Relaxed structures: amorphous SiO2/HfO2 with an oxide layer of 50% Li and 50% Zr

Each slab has the added oxide between SiO2 below and HfO2 above. Learned potentials melted, quenched and relaxed it. DFT then relaxed only its middle, for up to 12 steps.

A slab (Hf24Li4O106Si24Zr4), relaxed in r2SCAN:
162
Lattice="10.5 0 0 0 10.5 0 0 0 28" pbc="T T F"
O 7.371 4.934 5.19
O 4.651 5.591 5.162
O 1.428 1.684 5.437
O 9.384 2.866 5.432
O 2.756 3.813 5.398
O 6.246 7.569 5.377
O 9.777 0.232 5.702
Si 6.162 5.963 5.679
O 4.251 1.66 5.864
Si 10.389 1.69 6.006
O 6.855 2.518 6.042
Si 8.045 3.649 6.018
Si 3.29 5.213 5.981
O 2.093 6.323 5.993
O 6.211 10.37 6.003
Si 2.782 2.344 6.086
O 8.3 8.687 6.15
O 0.492 8.458 6.34
Si 6.706 8.83 6.323
Si 5.757 1.38 6.477
Si 9.676 9.382 6.585
Si 1.117 7.121 7.032
O 6.214 5.723 7.285
O 8.59 4.231 7.458
O 3.717 4.89 7.511
O 10.267 6.33 7.518
O 10.495 1.789 7.637
O 2.528 2.356 7.705
O 6.161 8.542 7.82
O 5.701 1.542 8.09
O 9.468 9.701 8.156
O 0.676 4.146 8.322
Si 9.78 4.975 8.284
Si 5.046 5.304 8.317
O 2.06 7.514 8.303
Si 1.121 2.605 8.479
O 5.692 4.077 9.135
O 4.42 6.411 9.308
O 4.152 8.935 9.283
Si 5.747 8.932 9.345
Si 5.617 2.489 9.405
Si 3.219 7.587 9.52
Si 9.7 9.512 9.709
O 9.361 5.075 9.859
O 1.169 1.95 9.954
O 0.755 9.807 9.959
O 6.238 10.333 10.073
O 6.962 2.24 10.323
O 4.302 2.312 10.312
O 6.564 7.9 10.288
O 9.171 8.093 10.319
O 8.825 0.175 10.496
Si 1.335 0.554 10.827
Si 7.332 0.737 10.835
O 1.45 4.996 10.778
Li 2.908 3.987 10.93
O 2.697 7.619 10.988
Si 10.432 4.82 11.095
O 2.88 0.339 11.193
Si 7.846 7.795 11.258
Si 3.681 1.651 11.714
Li 7.007 4.717 11.69
Li 1.497 6.644 11.674
O 10.064 3.448 11.904
O 7.474 6.457 12.105
O 0.475 0.481 12.19
O 10.102 6.031 12.187
O 2.72 2.753 12.31
O 7.477 0.929 12.458
O 8.027 8.795 12.562
O 4.882 1.263 12.706
O 5.351 4.153 12.764
Zr 9.354 0.076 13.151
O 7.866 3.745 13.196
Si 9.406 3.34 13.384
Zr 6.28 2.427 13.475
O 4.682 6.746 13.499
Li 2.192 3.477 13.8
Si 10.342 6.076 13.79
Si 4.951 5.186 13.935
O 1.335 6.668 13.93
O 9.508 1.896 14.049
Zr 7.298 7.267 14.026
O 10.232 4.486 14.345
O 9.171 6.893 14.505
Hf 3.087 7.389 14.543
O 3.572 4.641 14.686
O 9.928 9.657 14.753
O 6.307 5.485 14.856
O 6.713 8.8 15.104
O 3.077 9.202 15.106
O 6.002 2.737 15.367
O 3.587 6.771 16.333
O 1.314 3.274 16.543
O 8.287 0.541 16.618
O 8.559 3.149 16.602
Hf 6.763 4.202 16.556
O 1.414 0.557 16.672
Hf 2.985 4.569 16.687
O 8.317 5.642 16.722
O 1.242 5.754 16.674
Hf 10.1 9.935 16.675
O 4.877 0.06 16.885
Hf 6.788 9.663 16.873
Zr 10.117 4.426 16.988
Hf 2.926 9.675 17.03
O 4.954 4.884 17.129
O 1.039 8.588 17.206
O 8.7 8.631 17.419
O 6.287 7.966 17.832
O 3.366 2.85 17.859
Hf 1.427 1.911 18.143
O 6.52 2.837 18.132
Hf 8.398 1.834 18.186
Hf 4.791 6.67 18.168
Hf 8.167 6.902 18.237
Hf 1.516 6.986 18.24
Hf 4.918 1.591 18.25
O 3.286 8.18 18.401
O 10.181 3.088 18.52
O 10.111 0.52 18.592
O 10.095 5.969 18.639
O 6.7 0.37 18.718
O 3.046 0.494 18.721
O 2.99 5.561 18.674
O 6.621 5.663 18.767
O 1.355 1.608 20.348
O 4.85 1.606 20.342
O 8.359 1.609 20.34
O 1.356 6.856 20.344
O 4.853 6.857 20.344
O 8.357 6.86 20.342
O 1.354 4.334 20.538
O 4.851 4.335 20.533
O 8.353 4.337 20.535
O 1.356 9.583 20.536
O 4.852 9.585 20.54
O 8.355 9.589 20.536
Hf 3.103 0.204 20.833
Hf 6.603 0.203 20.827
Hf 10.107 0.205 20.829
Hf 3.102 5.455 20.829
Hf 6.602 5.454 20.827
Hf 10.103 5.454 20.827
Hf 1.353 2.87 21.929
Hf 4.851 2.869 21.923
Hf 8.353 2.868 21.922
Hf 1.354 8.119 21.927
Hf 4.853 8.118 21.928
Hf 8.355 8.121 21.924
O 3.104 1.58 22.302
O 6.604 1.579 22.293
O 10.104 1.58 22.299
O 6.6 4.019 22.349
O 3.103 6.829 22.299
O 6.605 6.83 22.296
O 10.104 6.831 22.296
O 3.103 4.022 22.355
O 10.101 4.021 22.353
O 3.102 9.271 22.36
O 6.604 9.27 22.353
O 10.104 9.272 22.354

A slab (Hf24Li4O106Si24Zr4), relaxed in r2SCAN:
162
Lattice="10.5 0 0 0 10.5 0 0 0 28" pbc="T T F"
O 0.847 8.879 5.163
O 0.932 1.259 5.379
O 0.265 6.257 5.49
O 2.784 7.264 5.506
Si 1.23 7.497 5.934
Si 0.783 10.255 6.015
O 1.045 3.868 6.084
O 5.348 8.243 6.116
O 8.918 4.305 6.153
O 4.71 5.647 6.244
Si 10.377 4.962 6.397
Si 4.135 7.156 6.363
Si 1.398 2.364 6.508
O 9.794 10.191 6.611
O 8.168 1.87 6.734
O 2.973 2.084 6.81
O 4.761 0.127 6.9
O 6.418 3.913 6.931
O 2.071 10.156 7.033
Si 7.937 3.423 7.107
O 7.31 9.97 7.116
Si 5.804 9.42 7.184
Si 8.584 0.428 7.358
Si 3.33 0.616 7.439
Si 5.347 4.935 7.559
O 1.03 7.616 7.563
O 0.608 2.029 7.889
O 3.703 7.353 7.921
O 10.328 5.417 7.959
O 4.253 4.157 8.468
O 5.888 6.121 8.581
O 8.192 3.64 8.681
Si 0.256 6.779 8.728
O 5.713 8.797 8.688
O 9.165 0.664 8.88
O 3.46 0.611 9.047
Si 4.938 7.411 8.978
Si 0.011 1.473 9.239
O 9.77 7.85 9.442
O 1.462 6.271 9.762
Si 4.126 3.541 9.934
O 1.106 0.668 10.067
O 5.298 2.413 10.064
O 10.171 2.784 10.058
O 2.73 2.786 10.2
Si 8.664 3.266 10.221
Si 2.633 1.156 10.34
O 4.01 7.395 10.336
Si 2.411 7.196 10.74
O 1.483 8.573 10.713
O 7.742 2.005 10.809
Si 10.313 8.496 10.875
O 4.396 4.647 11.082
Si 6.205 2.013 11.323
O 8.834 4.188 11.547
O 9.875 9.913 11.496
O 5.853 0.531 11.85
O 2.836 0.715 11.881
O 9.823 7.358 11.908
Li 8.545 0.528 12.065
O 2.402 6.712 12.291
O 6.028 3.153 12.466
O 10.37 2.105 12.61
Si 5.072 4.48 12.55
Zr 0.914 0.245 12.823
Si 9.827 3.62 12.805
O 5.897 5.84 12.905
O 5.321 8.521 12.856
Si 5.928 10.028 13.142
O 0.35 4.818 13.152
Zr 0.558 6.854 13.324
O 7.513 9.846 13.4
Li 3.094 8.262 13.496
O 1.271 8.883 13.466
Li 3.569 1.295 13.673
O 3.984 4.139 13.687
Si 5.55 7.173 13.787
O 8.824 3.523 14.108
O 5.061 0.162 14.356
O 9.926 0.06 14.547
O 1.948 0.862 14.542
O 4.173 6.957 14.588
O 9.597 7.386 14.767
O 6.733 7.449 14.881
Hf 8.595 9.126 14.941
Zr 2.974 5.231 15.017
O 7.095 1.653 15.191
Li 8.13 6.035 15.229
O 1.518 6.652 15.268
Si 8.064 2.907 15.363
O 1.639 3.941 15.706
O 7.171 4.161 15.909
Hf 0.879 0.266 16.038
Hf 5.765 0.581 16.297
O 7.29 9.625 16.411
O 9.192 2.51 16.581
Zr 0.206 7.274 16.705
O 9.931 9.229 16.738
O 4.476 2.248 16.847
O 4.034 5.183 16.758
O 4.739 9.263 16.916
O 1.988 9.407 16.89
O 9.91 5.392 16.971
O 8.279 7.274 17.011
Hf 6.174 7.76 17.016
Hf 0.453 3.621 17.186
Hf 5.725 3.987 17.35
O 1.373 1.696 17.436
O 6.369 5.89 17.778
O 6.724 1.327 17.917
O 1.822 7.063 18.05
Hf 3.295 9.03 18.296
Hf 3.148 2.22 18.406
Hf 8.371 5.619 18.425
Hf 8.584 9.043 18.413
O 1.919 4 18.508
Hf 3.105 5.67 18.536
Hf 8.357 2.122 18.552
O 7.222 3.838 18.672
O 6.764 8.518 18.691
O 3.85 0.39 18.914
O 9.395 0.392 18.944
O 4.318 7.343 18.88
O 9.68 3.83 18.959
O 4.413 3.851 18.99
O 9.64 7.356 18.994
O 3.165 2.143 20.612
O 8.412 2.141 20.608
O 3.16 5.634 20.614
O 8.409 5.634 20.616
O 3.163 9.133 20.615
O 8.412 9.131 20.614
O 0.438 2.137 20.808
O 5.689 2.136 20.804
O 0.435 5.636 20.817
O 5.686 5.635 20.811
O 0.438 9.133 20.811
O 5.688 9.134 20.808
Hf 4.575 0.386 21.097
Hf 9.826 0.386 21.095
Hf 4.572 3.885 21.096
Hf 9.822 3.885 21.101
Hf 4.572 7.383 21.098
Hf 9.823 7.385 21.104
Hf 1.91 2.136 22.196
Hf 7.16 2.136 22.192
Hf 1.909 5.634 22.2
Hf 7.158 5.634 22.199
Hf 1.909 9.134 22.199
Hf 7.158 9.134 22.196
O 0.763 0.386 22.622
O 3.203 0.387 22.567
O 6.012 0.387 22.622
O 8.451 0.388 22.562
O 0.76 3.884 22.628
O 3.201 3.885 22.57
O 6.01 3.884 22.622
O 8.451 3.884 22.572
O 0.76 7.387 22.631
O 3.2 7.384 22.569
O 6.01 7.386 22.624
O 8.45 7.385 22.574
